Relaxed surfaces of SRa2 (P-3m1)

Miller indices refer to the conventional cell with roughly a = 4.6 Å, c = 8.0 Å. A slab's termination, or an adsorbate's site, needn't be the most stable one. Unless it was free, the lattice is the bulk crystal's, which may come from another functional.

A (01-11) slab (8 Ra and 4 S atoms), relaxed in r2SCAN+D4:
12
Lattice="4.5954 0 0 -2.2977 9.0194 0 0 0 27.3048" pbc="T T F"
Ra 0 6.651 8.033
S 2.298 8.871 8.439
Ra 2.298 2.124 8.605
Ra 2.298 8.4 11.633
S 2.298 1.714 11.845
Ra 0 4.029 12.157
Ra 2.297 1.239 15.148
S 0 3.554 15.46
Ra 2.298 5.888 15.672
Ra 0 3.144 18.7
S 2.298 5.417 18.866
Ra 0 7.637 19.272

A (0001) slab (4 Ra and 2 S atoms), relaxed in r2SCAN+D4:
6
Lattice="4.5954 0 0 -2.2977 3.9798 0 0 0 27.8899" pbc="T T F"
Ra 2.298 1.327 7.908
S 0 0 9.92
Ra 0 2.653 11.79
Ra 2.298 1.327 16.1
S 0 0 17.97
Ra 0 2.653 19.981

A (01-12) slab (12 Ra and 6 S atoms), relaxed in r2SCAN+D4:
18
Lattice="4.5954 0 0 0 11.3519 0 0 0 30.9339" pbc="T T F"
Ra 2.298 2.241 8.014
S 0 11.344 8.452
Ra 2.298 9.072 8.722
Ra 0 5.107 10.816
S 2.298 2.787 11.163
Ra 0 0.441 11.669
Ra 2.298 7.895 13.626
S 0 5.579 14.032
Ra 2.298 3.27 14.452
Ra 0 10.683 16.481
S 2.298 8.374 16.902
Ra 0 6.057 17.308
Ra 2.298 2.159 19.265
S 0 11.165 19.771
Ra 2.298 8.845 20.118
Ra 0 4.881 22.212
S 2.298 2.608 22.482
Ra 0 0.359 22.92

A (01-13) slab (14 Ra and 7 S atoms), relaxed in r2SCAN+D4:
21
Lattice="4.5954 0 0 -2.2977 14.4242 0 0 0 31.0386" pbc="T T F"
Ra 2.298 2.064 8.072
S 2.298 14.384 8.987
Ra 0 12.221 9.676
Ra 0 5.532 10.116
S 2.298 3.333 11.028
Ra 0 1.134 11.994
Ra 2.298 8.774 12.464
S 0 6.575 13.246
Ra 2.298 4.424 14.112
Ra 0 12.08 14.66
S 2.298 9.882 15.519
Ra 0 7.685 16.378
Ra 0 0.917 16.926
S 0 13.189 17.793
Ra 2.298 10.991 18.574
Ra 2.297 4.207 19.045
S 0 2.007 20.01
Ra 0 14.233 20.923
Ra 0 7.543 21.362
S 2.297 5.38 22.051
Ra 0 3.277 22.966
